Relaxed surfaces of Ta2Ge (I4/mcm)

Miller indices refer to the conventional cell with roughly a = 6.3 Å, c = 5.2 Å. A slab's termination, or an adsorbate's site, needn't be the most stable one. Unless it was free, the lattice is the bulk crystal's, which may come from another functional.

A (112) slab (8 Ge and 16 Ta atoms), relaxed in r2SCAN:
24
Lattice="5.1019 0 0 0 8.7591 0 0 0 23.0805" pbc="T T F"
Ge 2.167 4.44 7.857
Ge 2.167 8.699 7.857
Ta 0.779 2.19 7.974
Ta 4.784 5.169 8.384
Ta 4.784 7.969 8.384
Ta 3.357 2.19 8.932
Ta 2.035 6.569 9.588
Ta 0.846 0.752 10.383
Ta 0.846 3.627 10.383
Ge 3.346 4.405 10.418
Ge 3.346 8.734 10.418
Ta 4.764 6.569 11.149
Ta 3.29 2.19 11.932
Ge 4.708 0.025 12.662
Ge 4.708 4.354 12.662
Ta 2.106 5.132 12.698
Ta 2.106 8.007 12.698
Ta 0.918 2.19 13.493
Ta 4.698 6.569 14.148
Ta 3.27 0.79 14.696
Ta 3.27 3.59 14.696
Ta 2.174 6.569 15.106
Ge 0.786 0.06 15.224
Ge 0.786 4.319 15.224

A (112) slab with O added as an adsorbate (8 Ge, 1 O and 16 Ta atoms), relaxed in r2SCAN with the first 13 atoms held:
25
Lattice="5.1019 0 0 0 8.7591 0 0 0 23.0805" pbc="T T F"
Ge 2.167 4.44 6.607
Ge 2.167 8.699 6.607
Ta 0.779 2.19 6.724
Ta 4.784 5.169 7.134
Ta 4.784 7.969 7.134
Ta 3.357 2.19 7.682
Ta 2.035 6.569 8.338
Ta 0.846 0.752 9.133
Ta 0.846 3.627 9.133
Ge 3.346 4.405 9.168
Ge 3.346 8.734 9.168
Ta 4.764 6.569 9.899
Ta 3.29 2.19 10.682
Ge 4.675 0.039 11.432
Ge 4.675 4.341 11.432
Ta 2.074 5.166 11.409
Ta 2.073 7.972 11.409
Ta 0.98 2.19 12.165
Ta 4.675 6.569 12.887
Ta 3.312 0.792 13.613
Ta 3.313 3.591 13.613
Ge 0.818 0.04 13.912
Ge 0.819 4.342 13.912
Ta 2.188 6.572 13.87
O 3.422 2.191 14.924
